Relaxed point defects in Ba2Ir3O8 (C2/m)

Each is one defect in a periodic cell, named by the atoms that it adds and removes. Nearby atoms may have rearranged, and its site needn't be the most stable one. Unless it was free, the lattice is the bulk crystal's, which may come from another functional.

One interstitial He atom (Ba8HeIr12O32), relaxed in r2SCAN with the lattice free:
53
Lattice="-4.1339 3.3277 -5.1505 -7.9557 3.3218 5.0774 -7.8726 12.8601 20.3631" pbc="T T T"
O -3.883 3.357 -3.08
O -4.69 4.666 -0.677
Ir -6.025 3.327 -0.032
O -1.262 1.444 0.59
O -7.266 4.767 0.559
O -5.75 3.357 2.042
O -5.837 6.644 2.395
Ir -6.98 4.978 2.541
O -8.227 6.486 2.633
Ba -4.214 3.255 4.223
Ba -10.267 6.561 4.155
O -6.6 4.693 4.455
Ir -7.945 3.349 5.081
Ir -8.073 9.756 5.051
O -9.396 8.399 5.69
Ba -11.805 9.837 5.922
Ba -5.751 6.549 5.97
O -7.825 9.798 7.125
O -7.768 6.621 7.515
Ir -2.951 4.821 7.633
Ir -9.008 8.136 7.603
Ir -8.928 4.967 7.652
O -10.159 6.483 7.759
O -10.251 9.742 8.097
O -8.667 11.137 9.502
O -14.75 11.673 9.541
O -8.735 8.349 9.588
Ir -9.988 9.785 10.164
O -5.234 7.819 10.771
O -11.315 8.436 10.808
O -11.251 11.208 10.757
O -9.731 9.81 12.239
O -9.797 13.042 12.598
Ir -10.971 11.407 12.743
O -12.191 12.942 12.843
O -12.157 9.737 13.21
Ba -8.163 9.673 14.392
Ba -14.23 12.94 14.387
O -10.573 11.111 14.65
O -13.355 14.875 15.833
Ba -9.653 12.979 16.113
Ba -15.754 16.3 16.126
O -11.778 13.05 17.531
Ir -12.968 14.568 17.734
Ir -12.901 11.398 17.817
O -14.142 12.92 17.882
O -14.177 16.183 18.265
He -10.216 12.135 18.886
O -12.656 14.747 19.719
O -18.681 18.117 19.721
O -15.233 14.847 20.981
Ir -14.834 14.572 22.892
O -16.037 16.201 23.363

One Ir vacancy (Ba12Ir17O48, net moment 1 μB), relaxed in r2SCAN:
77
Lattice="3.8227 -0.0092 -10.2261 -3.9017 -9.5575 -5.0695 -4.1397 19.312 10.1254" pbc="T T T"
O 0.445 -5.602 -12.594
Ba 1.571 -3.328 -11.118
O -0.98 -4.561 -10.763
O -0.798 -1.772 -10.838
O 2.465 -1.478 -9.596
Ba 0.171 0.042 -9.291
O -1.861 -3.104 -8.17
O -1.967 3.316 -8.19
O 1.196 3.882 -7.896
O -1.818 -6.312 -7.79
O -1.928 0.159 -7.832
Ir -3.073 -1.478 -7.65
Ir -3.188 4.921 -7.684
Ir -2.975 -7.964 -7.614
O 1.421 -0.462 -6.993
Ba -0.293 -3.211 -6.018
Ba -0.347 3.214 -6.038
O -2.638 -1.731 -5.752
O -2.77 4.645 -5.781
O -2.661 -4.505 -5.702
O -2.825 1.889 -5.731
O -2.947 8.267 -5.747
Ir -3.949 -3.088 -5.098
Ir -4.097 3.291 -5.132
Ir 1.74 6.459 -5.148
O 0.652 1.354 -4.545
O 0.404 5.1 -4.488
O 0.483 7.878 -4.538
O 0.577 -1.411 -4.445
Ba -1.809 0.091 -4.214
Ba -1.921 6.492 -4.218
O -3.815 9.367 -3.267
O -3.856 3.32 -3.05
O -3.773 -3.015 -3.015
O -3.833 0.172 -2.691
O -3.93 6.519 -2.681
Ir 0.871 4.782 -2.597
Ir 0.752 11.23 -2.628
Ir -4.993 -1.455 -2.534
O -0.282 3.134 -2.426
O -0.398 9.595 -2.447
O -0.26 -0.065 -2.075
O -0.338 6.413 -2.074
O -0.478 12.834 -2.121
Ba -2.474 9.626 -0.961
Ba -2.326 3.213 -0.847
O -4.749 4.615 -0.668
O -4.823 1.86 -0.606
O -4.843 8.196 -0.623
O -4.768 10.848 -0.408
Ir -6.127 9.65 -0.055
Ir -0.348 19.207 -0.093
O -1.345 1.183 0.245
O -1.284 5.074 0.534
O -1.372 7.85 0.546
O -1.469 14.242 0.534
O -1.515 11.493 0.562
Ba -3.951 12.912 0.73
Ba -3.78 6.386 0.873
O -5.883 9.739 2.021
O -5.851 6.561 2.372
Ir -1.07 4.87 2.518
Ir -1.163 11.239 2.482
Ir -1.203 14.461 2.501
Ir -1.271 17.601 2.464
O -2.328 9.615 2.62
O -2.424 15.989 2.559
O -2.259 6.492 3.002
O -2.421 12.83 2.96
Ba -4.328 9.681 4.172
O -6.742 11.043 4.443
Ir -2.167 12.848 5.044
O -3.433 14.263 5.644
O -3.504 11.521 5.699
Ba -5.924 12.941 5.962
Ir -3.164 17.638 7.581
O -4.33 16.012 7.741
